Relaxed structures: In0.8125Ga0.1875As0.875P0.125/In0.6875Al0.3125As0.5P0.5 on InP(001)

Each layer is strained to the substrate's lattice, and an alloy is one quasirandom cell.

A superlattice of the two layers (Al6As35Ga5In37P13), relaxed in r2SCAN:
96
Lattice="8.3226 0 0 0 8.3226 0 0 0 35.6468" pbc="T T T"
In 8.292 8.225 0.823
In 4.186 4.242 0.9
In 8.286 4.252 0.853
In 4.182 8.241 0.872
As 2.058 4.293 2.415
As 2.058 8.185 2.387
As 6.255 4.269 2.479
As 6.256 8.216 2.453
In 2.068 2.066 3.804
In 6.251 2.075 3.899
Ga 6.294 6.248 3.909
Ga 2.024 6.251 3.89
P 0.001 6.256 5.219
As 4.156 6.254 5.205
As 0.033 2.07 5.411
As 4.125 2.067 5.391
In 4.13 4.22 6.843
In 0.027 4.259 6.814
In 8.309 8.228 6.856
In 4.172 8.262 6.883
As 6.248 4.169 8.344
P 6.248 8.305 8.34
As 2.071 4.272 8.448
As 2.073 8.213 8.441
In 6.245 2.032 9.851
In 2.079 2.077 9.901
Ga 2.079 6.248 9.889
In 6.241 6.281 9.854
As 0.091 6.256 11.308
As 4.068 6.255 11.308
As 8.31 2.068 11.449
As 4.176 2.07 11.46
In 0.018 4.213 12.922
In 4.144 4.226 12.94
In 0.026 8.271 12.96
In 4.139 8.259 12.972
As 2.071 4.255 14.529
As 6.253 4.288 14.475
As 6.251 8.205 14.511
As 2.075 8.232 14.566
In 6.24 2.102 15.91
In 2.086 2.094 16.007
Ga 2.026 6.232 15.979
Ga 6.298 6.23 15.963
As 4.169 6.217 17.271
P 8.317 6.227 17.292
As 4.201 2.111 17.513
As 8.288 2.098 17.5
In 0 4.263 18.944
In 4.202 8.246 18.903
In 8.287 8.225 18.89
In 4.167 4.249 18.999
P 2.067 4.21 20.42
As 2.085 8.295 20.388
As 6.241 8.193 20.525
As 6.264 4.294 20.576
In 2.094 2.123 21.858
In 6.229 2.062 21.973
In 2.069 6.223 21.951
Al 6.273 6.266 22.028
P 8.253 6.336 23.348
As 4.241 6.231 23.442
As 0.048 1.99 23.457
As 4.113 2.096 23.53
In 0.009 4.239 24.8
Al 4.148 4.195 24.849
Al 0.062 8.238 24.762
Al 4.099 8.291 24.799
As 6.252 8.309 26.028
P 6.148 4.175 26.12
P 2.072 8.188 26.108
P 2.171 4.282 26.194
In 2.065 2.057 27.503
Al 2.098 6.25 27.549
In 6.267 2.101 27.554
In 6.22 6.223 27.599
P 0.118 6.228 28.897
P 4.038 6.249 28.943
P 0.014 2.094 29.005
As 4.158 2.074 29.066
In 0.056 4.192 30.447
In 0.01 8.292 30.401
In 4.108 4.245 30.514
In 4.16 8.237 30.51
As 2.051 0.003 32.007
P 2.061 4.17 31.998
As 6.266 4.28 32.009
As 6.28 8.199 32.033
In 2.082 2.131 33.502
In 6.238 2.086 33.464
In 2.019 6.204 33.499
Al 6.305 6.23 33.494
As 4.265 6.23 34.863
P 8.212 6.225 34.898
As 8.31 2.089 35.046
As 4.17 2.091 35.064
